Relaxed structures: P63/mmc C(0001) on P4/mcc NbTe4(100)

17 cells of C(0001) on 2 of NbTe4(100), with [5-4-10] along [010]; the film is strained by +2.6% and −0.9% in the plane and +0.3% along its normal. The learned potential PET-MAD placed the film on the substrate, for up to three pairs of terminations. DFT then relaxed up to 6 Å on each side of the interface, with the rest of the substrate held and the rest of the film rigid, and the same atoms of each slab alone.

The interface (C136Nb8Te32), relaxed in r2SCAN+rVV10:
176
Lattice="6.5496 0 0 0 13.789 0 0 0 38.4" pbc="T T F"
Te 0.634 3.455 6.897
Te 5.909 6.892 6.897
Te 0.634 10.349 6.897
Te 5.909 13.787 6.897
Te 2.062 -0.001 7.98
Te 4.484 3.453 7.979
Te 2.062 6.894 7.98
Te 4.484 10.348 7.979
Nb 6.549 1.731 9.107
Nb 6.548 5.178 9.11
Nb 6.549 8.625 9.107
Nb 6.548 12.073 9.11
Te 4.402 0.003 9.976
Te 2.148 3.452 9.972
Te 4.402 6.898 9.976
Te 2.148 10.346 9.972
Te 1.03 0.003 11.216
Te 5.516 3.447 11.216
Te 1.03 6.897 11.216
Te 5.516 10.341 11.216
Te 5.566 0.001 13.292
Te 0.982 3.45 13.292
Te 5.564 6.896 13.291
Te 0.983 10.342 13.289
Te 2.187 0.003 14.567
Te 4.362 3.451 14.568
Te 2.184 6.897 14.563
Te 4.363 10.345 14.563
Nb 6.549 1.726 15.406
Nb 6.547 5.177 15.409
Nb 6.548 8.618 15.406
Nb 0.002 12.061 15.407
Te 2.053 3.45 16.558
Te 4.49 6.897 16.555
Te 2.058 10.339 16.554
Te 4.497 13.787 16.558
Te 0.687 0.001 17.569
Te 5.864 3.448 17.572
Te 0.674 6.9 17.576
Te 5.871 10.341 17.574
C 2.854 0.312 21.07
C 4.265 0.588 21.072
C 0.542 1.125 21.09
C 1.954 1.399 21.077
C 4.781 1.934 21.074
C 6.192 2.211 21.091
C 2.47 2.746 21.072
C 3.882 3.022 21.074
C 0.158 3.558 21.096
C 1.569 3.834 21.083
C 4.394 4.37 21.077
C 5.806 4.645 21.093
C 2.083 5.181 21.082
C 3.495 5.458 21.077
C 6.322 5.99 21.094
C 1.183 6.268 21.094
C 4.011 6.803 21.075
C 5.421 7.077 21.085
C 1.699 7.613 21.087
C 3.109 7.889 21.078
C 5.936 8.424 21.084
C 0.797 8.699 21.085
C 3.625 9.235 21.079
C 5.036 9.511 21.089
C 1.312 10.046 21.08
C 2.723 10.322 21.075
C 5.55 10.857 21.096
C 0.412 11.135 21.096
C 3.238 11.669 21.076
C 4.65 11.945 21.082
C 0.926 12.482 21.09
C 2.338 12.756 21.078
C 5.165 13.291 21.084
C 0.026 13.569 21.096
C 1.391 0.101 24.453
C 4.216 0.633 24.451
C 5.628 0.909 24.453
C 1.907 1.447 24.451
C 3.317 1.721 24.451
C 6.142 2.256 24.453
C 1.003 2.53 24.453
C 3.832 3.067 24.452
C 5.242 3.344 24.454
C 1.52 3.876 24.452
C 2.93 4.153 24.453
C 5.76 4.69 24.453
C 0.622 4.965 24.451
C 3.446 5.5 24.452
C 4.857 5.776 24.453
C 1.135 6.312 24.452
C 2.546 6.588 24.453
C 5.373 7.122 24.452
C 0.234 7.399 24.454
C 3.062 7.935 24.453
C 4.473 8.211 24.453
C 0.749 8.745 24.454
C 2.159 9.02 24.452
C 4.987 9.558 24.453
C 6.398 9.831 24.453
C 2.676 10.366 24.452
C 4.086 10.644 24.451
C 0.365 11.177 24.454
C 1.776 11.454 24.452
C 4.604 11.989 24.455
C 6.015 12.264 24.454
C 2.291 12.801 24.453
C 3.702 13.075 24.453
C 6.53 13.611 24.454
C 2.897 0.318 27.794
C 4.307 0.593 27.794
C 0.585 1.129 27.794
C 1.995 1.404 27.794
C 4.823 1.94 27.794
C 6.233 2.215 27.794
C 2.511 2.751 27.794
C 3.922 3.026 27.794
C 0.2 3.562 27.794
C 1.61 3.837 27.794
C 4.438 4.373 27.794
C 5.848 4.648 27.794
C 2.126 5.185 27.794
C 3.536 5.459 27.794
C 6.364 5.996 27.794
C 1.225 6.271 27.794
C 4.053 6.807 27.794
C 5.463 7.082 27.794
C 1.741 7.618 27.794
C 3.151 7.893 27.794
C 5.979 8.429 27.794
C 0.839 8.704 27.794
C 3.667 9.24 27.794
C 5.077 9.515 27.794
C 1.356 10.051 27.794
C 2.766 10.326 27.794
C 5.594 10.862 27.794
C 0.454 11.137 27.794
C 3.282 11.674 27.794
C 4.692 11.948 27.794
C 0.971 12.485 27.794
C 2.381 12.76 27.794
C 5.208 13.296 27.794
C 0.069 13.571 27.794
C 1.416 0.092 31.315
C 4.244 0.629 31.314
C 5.654 0.903 31.315
C 1.933 1.44 31.314
C 3.343 1.715 31.315
C 6.171 2.251 31.314
C 1.031 2.526 31.315
C 3.859 3.062 31.314
C 5.269 3.337 31.315
C 1.547 3.873 31.314
C 2.957 4.148 31.315
C 5.785 4.684 31.314
C 0.646 4.959 31.315
C 3.474 5.495 31.314
C 4.884 5.77 31.315
C 1.162 6.306 31.314
C 2.572 6.581 31.315
C 5.4 7.117 31.314
C 0.261 7.393 31.315
C 3.088 7.929 31.314
C 4.498 8.204 31.315
C 0.777 8.74 31.314
C 2.187 9.015 31.315
C 5.015 9.551 31.314
C 6.425 9.826 31.315
C 2.703 10.362 31.314
C 4.113 10.637 31.315
C 0.392 11.173 31.314
C 1.802 11.448 31.315
C 4.63 11.984 31.314
C 6.04 12.259 31.315
C 2.318 12.795 31.314
C 3.728 13.07 31.315
C 0.006 13.607 31.314

The strained slab of P63/mmc C(0001) alone (C136), relaxed in r2SCAN+rVV10:
136
Lattice="6.5496 0 0 0 13.789 0 0 0 24" pbc="T T F"
C 2.898 0.309 6.919
C 4.31 0.584 6.921
C 0.584 1.116 6.918
C 1.995 1.394 6.919
C 4.822 1.931 6.919
C 6.234 2.206 6.918
C 2.512 2.74 6.919
C 3.922 3.017 6.919
C 0.201 3.552 6.919
C 1.612 3.828 6.919
C 4.438 4.362 6.92
C 5.849 4.638 6.919
C 2.127 5.175 6.919
C 3.538 5.45 6.92
C 6.364 5.984 6.919
C 1.225 6.26 6.919
C 4.05 6.797 6.919
C 5.462 7.071 6.919
C 1.741 7.607 6.92
C 3.152 7.884 6.92
C 5.976 8.418 6.918
C 0.839 8.694 6.92
C 3.667 9.23 6.918
C 5.078 9.507 6.919
C 1.355 10.039 6.92
C 2.766 10.316 6.919
C 5.595 10.852 6.92
C 0.456 11.127 6.921
C 3.282 11.662 6.918
C 4.693 11.938 6.92
C 0.972 12.473 6.918
C 2.383 12.751 6.919
C 5.208 13.284 6.92
C 0.069 13.559 6.919
C 1.378 0.08 10.319
C 4.205 0.616 10.321
C 5.616 0.892 10.32
C 1.892 1.427 10.32
C 3.303 1.702 10.321
C 6.132 2.239 10.32
C 0.994 2.516 10.321
C 3.819 3.049 10.32
C 5.23 3.326 10.32
C 1.509 3.861 10.322
C 2.918 4.138 10.321
C 5.747 4.672 10.32
C 0.608 4.945 10.321
C 3.435 5.484 10.32
C 4.846 5.76 10.321
C 1.123 6.292 10.321
C 2.533 6.569 10.321
C 5.36 7.107 10.32
C 0.222 7.381 10.322
C 3.049 7.915 10.319
C 4.457 8.191 10.322
C 0.739 8.726 10.319
C 2.148 9.002 10.32
C 4.979 9.535 10.319
C 6.389 9.81 10.32
C 2.667 10.348 10.319
C 4.078 10.624 10.321
C 0.356 11.156 10.32
C 1.767 11.434 10.32
C 4.592 11.972 10.32
C 6.004 12.247 10.321
C 2.278 12.781 10.319
C 3.689 13.058 10.319
C 6.516 13.595 10.32
C 2.886 0.303 13.729
C 4.296 0.578 13.73
C 0.575 1.114 13.729
C 1.985 1.389 13.73
C 4.813 1.925 13.729
C 6.223 2.2 13.73
C 2.501 2.736 13.729
C 3.911 3.011 13.73
C 0.19 3.547 13.729
C 1.6 3.822 13.73
C 4.428 4.358 13.729
C 5.838 4.633 13.73
C 2.116 5.17 13.729
C 3.526 5.444 13.73
C 6.354 5.981 13.729
C 1.214 6.255 13.73
C 4.042 6.792 13.729
C 5.452 7.066 13.73
C 1.731 7.603 13.729
C 3.141 7.878 13.73
C 5.969 8.414 13.729
C 0.829 8.689 13.73
C 3.657 9.225 13.729
C 5.067 9.5 13.73
C 1.345 10.036 13.729
C 2.756 10.311 13.73
C 5.583 10.847 13.729
C 0.444 11.122 13.73
C 3.272 11.658 13.729
C 4.682 11.933 13.73
C 0.96 12.47 13.729
C 2.37 12.744 13.73
C 5.198 13.281 13.729
C 0.059 13.556 13.73
C 4.234 0.614 17.25
C 1.922 1.425 17.25
C 6.16 2.236 17.25
C 3.849 3.047 17.25
C 1.537 3.858 17.25
C 5.775 4.669 17.25
C 3.463 5.48 17.25
C 1.152 6.291 17.25
C 5.39 7.102 17.25
C 3.078 7.913 17.25
C 0.766 8.725 17.25
C 5.005 9.536 17.25
C 2.693 10.347 17.25
C 0.381 11.158 17.25
C 4.619 11.969 17.25
C 2.308 12.78 17.25
C 6.546 13.591 17.25
C 1.406 0.077 17.25
C 5.644 0.888 17.25
C 3.332 1.7 17.25
C 1.021 2.511 17.25
C 5.259 3.322 17.25
C 2.947 4.133 17.25
C 0.635 4.944 17.25
C 4.873 5.755 17.25
C 2.562 6.566 17.25
C 0.25 7.377 17.25
C 4.488 8.188 17.25
C 2.176 9 17.25
C 6.415 9.811 17.25
C 4.103 10.622 17.25
C 1.791 11.433 17.25
C 6.029 12.244 17.25
C 3.718 13.055 17.25
